Relaxed crystal structures

ErPt4In (F-43m), relaxed in r2SCAN:
{"group": "F-43m", "cell": {"a": 7.562}, "sites": [["Er", "4a", 0, 0, 0], ["Pt", "16e", 0.6247, 0.6247, 0.6247], ["In", "4c", 0.25, 0.25, 0.25]]}

CaLaPt4 (F-43m), relaxed in r2SCAN:
{"group": "F-43m", "cell": {"a": 7.742}, "sites": [["La", "4a", 0, 0, 0], ["Pt", "16e", 0.6245, 0.6245, 0.6245], ["Ca", "4c", 0.25, 0.25, 0.25]]}

BaLaPt4 (F-43m), relaxed in r2SCAN:
{"group": "F-43m", "cell": {"a": 7.896}, "sites": [["La", "4a", 0, 0, 0], ["Pt", "16e", 0.6252, 0.6252, 0.6252], ["Ba", "4c", 0.25, 0.25, 0.25]]}

BaYPt4 (F-43m), relaxed in r2SCAN:
{"group": "F-43m", "cell": {"a": 7.815}, "sites": [["Y", "4a", 0, 0, 0], ["Pt", "16e", 0.6255, 0.6255, 0.6255], ["Ba", "4c", 0.25, 0.25, 0.25]]}

BaSmPt4 (F-43m), relaxed in r2SCAN:
{"group": "F-43m", "cell": {"a": 7.84}, "sites": [["Sm", "4a", 0, 0, 0], ["Pt", "16e", 0.6254, 0.6254, 0.6254], ["Ba", "4c", 0.25, 0.25, 0.25]]}

BaCaPt4 (F-43m), relaxed in PBEsol:
{"group": "F-43m", "cell": {"a": 7.757}, "sites": [["Ca", "4a", 0, 0, 0], ["Pt", "16e", 0.6254, 0.6254, 0.6254], ["Ba", "4c", 0.25, 0.25, 0.25]]}

LaErPt4 (F-43m), relaxed in PBEsol:
{"group": "F-43m", "cell": {"a": 7.657}, "sites": [["La", "4a", 0, 0, 0], ["Pt", "16e", 0.6245, 0.6245, 0.6245], ["Er", "4c", 0.25, 0.25, 0.25]]}

BaTbPt4 (F-43m), relaxed in r2SCAN:
{"group": "F-43m", "cell": {"a": 7.812}, "sites": [["Tb", "4a", 0, 0, 0], ["Pt", "16e", 0.6255, 0.6255, 0.6255], ["Ba", "4c", 0.25, 0.25, 0.25]]}

SrErPt4 (F-43m), relaxed in r2SCAN:
{"group": "F-43m", "cell": {"a": 7.703}, "sites": [["Er", "4a", 0, 0, 0], ["Pt", "16e", 0.6252, 0.6252, 0.6252], ["Sr", "4c", 0.25, 0.25, 0.25]]}

BaThPt4 (F-43m), relaxed in r2SCAN:
{"group": "F-43m", "cell": {"a": 7.869}, "sites": [["Th", "4a", 0, 0, 0], ["Pt", "16e", 0.6253, 0.6253, 0.6253], ["Ba", "4c", 0.25, 0.25, 0.25]]}

SrThPt4 (F-43m), relaxed in r2SCAN:
{"group": "F-43m", "cell": {"a": 7.789}, "sites": [["Th", "4a", 0, 0, 0], ["Pt", "16e", 0.6247, 0.6247, 0.6247], ["Sr", "4c", 0.25, 0.25, 0.25]]}

KThPt4 (F-43m), relaxed in r2SCAN:
{"group": "F-43m", "cell": {"a": 7.746}, "sites": [["Th", "4a", 0, 0, 0], ["Pt", "16e", 0.6247, 0.6247, 0.6247], ["K", "4c", 0.25, 0.25, 0.25]]}

KThPt4 (P6/mmm), relaxed in r2SCAN:
{"group": "P6/mmm", "cell": {"a": 4.403, "c": 8.759}, "sites": [["Th", "1a", 0, 0, 0], ["K", "1b", 0, 0, 0.5], ["Pt", "4h", "1/3", "2/3", 0.2098]]}

KThPt4 (R32), relaxed in r2SCAN:
{"group": "R32", "cell": {"a": 7.147, "c": 29.002}, "sites": [["K", "3a", 0, 0, 0], ["K", "6c", 0, 0, 0.321], ["Th", "3b", 0, 0, 0.5], ["Th", "6c", 0, 0, 0.186], ["Pt", "18f", 0.0437, 0.2422, 0.901], ["Pt", "18f", 0.0532, 0.7955, 0.4241]]}

KThPt4 (R-3m), relaxed in r2SCAN:
{"group": "R-3m", "cell": {"a": 5.54, "c": 27.084}, "sites": [["K", "6c", 0, 0, 0.1787], ["Th", "6c", 0, 0, 0.3045], ["Pt", "3a", 0, 0, 0], ["Pt", "3b", 0, 0, 0.5], ["Pt", "18h", 0.4945, 0.5055, 0.2557]]}
